Relaxed structures: Fm-3m NdS(100) on P63/mmc WS2(0001)

5 cells of NdS(100) on 9 of WS2(0001), with [001] along [1-100]; the film is strained by −0.6% and −4.3% in the plane and +0.6% along its normal. The learned potential PET-MAD placed the film on the substrate, for up to three pairs of terminations. DFT then relaxed up to 6 Å on each side of the interface, with the rest of the substrate held and the rest of the film rigid, and the same atoms of each slab alone.

The interface (25 Nd, 97 S and 36 W atoms), relaxed in r2SCAN+rVV10:
158
Lattice="0 5.4861 0 -14.2533 -2.7431 0 0 0 50.4" pbc="T T F"
S -12.668 -1.83 6.838
S -11.085 0.913 6.838
S -7.917 0.913 6.838
S -4.75 0.913 6.838
S -1.583 0.913 6.838
S -9.501 3.656 6.838
S -6.334 3.656 6.838
S -3.166 3.656 6.838
S 0.001 3.656 6.838
W -11.086 -0.916 8.4
W -7.919 -0.916 8.4
W -12.67 1.827 8.4
W -9.503 1.827 8.4
W -6.335 1.827 8.4
W -3.168 1.827 8.4
W -0.001 1.827 8.4
W -4.752 4.57 8.4
W -1.584 4.57 8.4
S -12.669 -1.829 9.962
S -9.502 -1.829 9.962
S -11.086 0.914 9.962
S -7.918 0.914 9.962
S -4.751 0.914 9.962
S -1.584 0.914 9.962
S -6.335 3.657 9.962
S -3.167 3.657 9.962
S 0 3.657 9.962
S -11.086 -0.914 13.015
S -7.919 -0.914 13.015
S -4.751 -0.914 13.015
S -12.67 1.829 13.015
S -9.502 1.829 13.015
S -6.335 1.829 13.015
S -3.167 1.829 13.015
S 0 1.829 13.015
S -1.584 4.572 13.015
W -12.67 -1.829 14.577
W -9.502 -1.829 14.577
W -11.086 0.914 14.577
W -7.919 0.914 14.577
W -4.751 0.914 14.577
W -1.584 0.914 14.577
W -6.335 3.657 14.577
W -3.167 3.657 14.577
W 0 3.657 14.577
S -11.086 -0.914 16.138
S -7.919 -0.914 16.138
S -4.751 -0.914 16.138
S -12.67 1.829 16.138
S -9.502 1.829 16.138
S -6.335 1.829 16.138
S -3.167 1.829 16.138
S 0 1.829 16.138
S -1.584 4.572 16.138
S -12.67 -1.829 19.224
S -9.502 -1.829 19.224
S -11.086 0.914 19.224
S -7.919 0.914 19.224
S -4.751 0.914 19.224
S -1.584 0.914 19.224
S -6.335 3.657 19.224
S -3.167 3.657 19.224
S 0 3.657 19.224
W -11.086 -0.914 20.786
W -7.919 -0.914 20.786
W -4.751 -0.914 20.786
W -12.67 1.829 20.786
W -9.502 1.829 20.786
W -6.335 1.829 20.786
W -3.167 1.829 20.786
W 0 1.829 20.786
W -1.584 4.572 20.786
S -12.67 -1.829 22.348
S -9.502 -1.829 22.348
S -11.086 0.914 22.348
S -7.919 0.914 22.348
S -4.751 0.914 22.348
S -1.584 0.914 22.348
S -6.335 3.657 22.348
S -3.167 3.657 22.348
S 0 3.657 22.348
S -11.07 -0.958 25.419
S -7.936 -0.941 25.417
S -12.65 1.781 25.42
S -9.511 1.786 25.449
S -6.314 1.801 25.423
S -3.177 1.787 25.415
S 0.001 1.788 25.432
S -4.739 4.525 25.448
S -1.598 4.522 25.419
W -12.629 -1.878 26.985
W -11.1 0.839 27.018
W -14.249 0.906 26.967
W -7.893 0.88 26.981
W -4.734 0.887 27.009
W -1.623 0.865 26.985
W -9.504 3.633 27.011
W -6.363 3.631 26.981
W -3.148 3.579 27.018
S 0.001 1.813 28.526
S -11.089 -0.991 28.601
S -7.924 -0.908 28.576
S -12.666 1.795 28.588
S -9.493 1.762 28.58
S -6.322 1.832 28.567
S -3.159 1.752 28.602
S -4.755 4.504 28.581
S -1.581 4.534 28.588
Nd -0.015 3.423 30.998
Nd -5.715 3.378 31.414
Nd -8.569 0.637 31.46
Nd -11.417 -2.053 31.621
S -5.717 0.63 31.578
S -11.444 0.685 31.581
Nd -2.868 0.692 31.622
S -0.015 0.673 31.607
S -8.568 3.373 31.576
S -2.841 3.43 31.582
S -5.717 3.389 34.349
S -0.016 3.405 34.278
S -11.42 -2.089 34.441
S -8.568 0.643 34.368
Nd -5.713 0.647 34.428
Nd -11.422 0.655 34.434
S -2.866 0.654 34.442
Nd -0.017 0.661 34.438
Nd -8.572 3.386 34.428
Nd -2.863 3.397 34.433
Nd -11.42 -2.091 37.307
S -11.42 0.652 37.307
Nd -8.569 0.652 37.307
S -5.718 0.652 37.307
Nd -2.868 0.652 37.307
S -0.017 0.652 37.307
S -8.569 3.395 37.307
Nd -5.718 3.395 37.307
S -2.868 3.395 37.307
Nd -0.017 3.395 37.307
S -11.421 -2.086 40.26
Nd -11.419 0.656 40.282
S -8.571 0.657 40.26
Nd -5.718 0.656 40.282
S -2.869 0.657 40.26
Nd -0.017 0.656 40.282
Nd -8.569 3.399 40.282
S -5.72 3.4 40.26
Nd -2.867 3.399 40.282
S -0.019 3.4 40.26
Nd -11.421 -2.084 43.113
Nd -8.57 0.659 43.113
Nd -2.869 0.659 43.113
Nd -5.719 3.402 43.113
Nd -0.018 3.402 43.113
S -11.421 0.66 43.418
S -5.719 0.66 43.418
S -0.018 0.66 43.418
S -8.57 3.403 43.418
S -2.869 3.403 43.418

The strained slab of Fm-3m NdS(100) alone (25 Nd and 25 S atoms), relaxed in r2SCAN+rVV10:
50
Lattice="0 5.4861 0 -14.2533 -2.7431 0 0 0 25.6" pbc="T T F"
S -11.423 0.567 6.84
S -5.722 0.567 6.84
S -0.02 0.568 6.84
S -8.572 3.311 6.84
S -2.871 3.311 6.84
Nd -11.423 -2.176 7.212
Nd -8.572 0.568 7.213
Nd -2.871 0.568 7.213
Nd -5.722 3.311 7.212
Nd -0.021 3.311 7.213
Nd -11.423 0.567 9.836
Nd -5.722 0.567 9.836
Nd -0.02 0.567 9.836
Nd -8.572 3.31 9.836
Nd -2.871 3.31 9.836
S -11.423 -2.176 9.982
S -8.572 0.567 9.982
S -2.871 0.567 9.982
S -5.721 3.31 9.982
S -0.02 3.31 9.982
Nd -11.423 -2.178 12.806
S -11.423 0.565 12.806
Nd -8.572 0.565 12.806
S -5.722 0.565 12.806
Nd -2.871 0.565 12.806
S -0.02 0.565 12.806
S -8.572 3.308 12.806
Nd -5.722 3.308 12.806
S -2.871 3.308 12.806
Nd -0.02 3.308 12.806
S -11.425 -2.173 15.759
Nd -11.423 0.569 15.781
S -8.574 0.57 15.759
Nd -5.721 0.569 15.781
S -2.873 0.57 15.759
Nd -0.02 0.569 15.781
Nd -8.572 3.312 15.781
S -5.723 3.313 15.759
Nd -2.871 3.312 15.781
S -0.022 3.313 15.759
Nd -11.424 -2.171 18.611
Nd -8.573 0.572 18.611
Nd -2.872 0.573 18.611
Nd -5.723 3.316 18.611
Nd -0.021 3.316 18.611
S -11.424 0.573 18.917
S -5.723 0.573 18.917
S -0.021 0.573 18.917
S -8.573 3.316 18.917
S -2.872 3.316 18.917
